Relaxed crystal structures

Cu3TaTeS3 (R3m), relaxed in HSE06:
{"group": "R3m", "cell": {"a": 8.199, "c": 9.462}, "sites": [["Ta", "3a", 0, 0, 0], ["Te", "3a", 0, 0, 0.2784], ["S", "9b", 0.8484, 0.1516, 0.9164], ["Cu", "9b", 0.8301, 0.1699, 0.1634]]}

K3CuTe2 (R-3c), relaxed in HSE06:
{"group": "R-3c", "cell": {"a": 9.48, "c": 19.16}, "sites": [["Cu", "6b", 0, 0, 0], ["Te", "12c", 0, 0, 0.1275], ["K", "18e", 0.2841, 0, 0.25]]}

CuSiB6 (Cmce), relaxed in HSE06:
{"group": "Cmce", "cell": {"a": 6.193, "b": 10.986, "c": 8.336}, "sites": [["B", "16g", 0.1564, 0.96, 0.1684], ["B", "16g", 0.23, 0.0775, 0.0316], ["B", "8f", 0, 0.0995, 0.1536], ["B", "8f", 0, 0.1525, 0.949], ["Si", "8f", 0, 0.1609, 0.3942], ["Cu", "8f", 0, 0.1964, 0.6865]]}

Cs3CuSi4 (P-4m2), relaxed in HSE06:
{"group": "P-4m2", "cell": {"a": 6.971, "c": 5.838}, "sites": [["Cu", "1d", 0, 0, 0.5], ["Si", "4j", 0.178, 0, 0.141], ["Cs", "1b", 0.5, 0.5, 0], ["Cs", "2g", 0, 0.5, 0.3501]]}

KCuS4 (C2/c), relaxed in HSE06:
{"group": "C2/c", "cell": {"a": 9.795, "b": 10.266, "c": 6.236, "beta": 106.71}, "sites": [["Cu", "4e", 0, -0.0338, 0.25], ["K", "4e", 0, 0.6434, 0.25], ["S", "8f", 0.1394, 0.1091, 0.1016], ["S", "8f", 0.1058, 0.2804, 0.2568]]}

CsCuS4 (P212121), relaxed in HSE06:
{"group": "P2_12_12_1", "cell": {"a": 5.299, "b": 9.12, "c": 13.867}, "sites": [["Cs", "4a", 0.1805, 0.0885, 0.3386], ["Cu", "4a", 0.0436, 0.1456, 0.0608], ["S", "4a", 0.0648, 0.5546, 0.9244], ["S", "4a", 0.1489, 0.3585, 0.8536], ["S", "4a", 0.1075, 0.7088, 0.5914], ["S", "4a", 0.1882, 0.914, 0.1]]}

CsCuS4 (P212121), relaxed in HSEsol:
{"group": "P2_12_12_1", "cell": {"a": 5.204, "b": 8.822, "c": 13.516}, "sites": [["Cs", "4a", 0.1756, 0.0822, 0.3354], ["Cu", "4a", 0.0427, 0.1437, 0.0613], ["S", "4a", 0.072, 0.5613, 0.9275], ["S", "4a", 0.1529, 0.3618, 0.8518], ["S", "4a", 0.1099, 0.7076, 0.5931], ["S", "4a", 0.1893, 0.9051, 0.0961]]}

LiCu3HfTeS3 (R3m), relaxed in HSE06:
{"group": "R3m", "cell": {"a": 8.173, "c": 9.887}, "sites": [["Hf", "3a", 0, 0, 0], ["Te", "3a", 0, 0, 0.2715], ["Li", "3a", 0, 0, 0.5563], ["S", "9b", 0.8425, 0.1575, 0.9159], ["Cu", "9b", 0.8291, 0.1709, 0.1605]]}
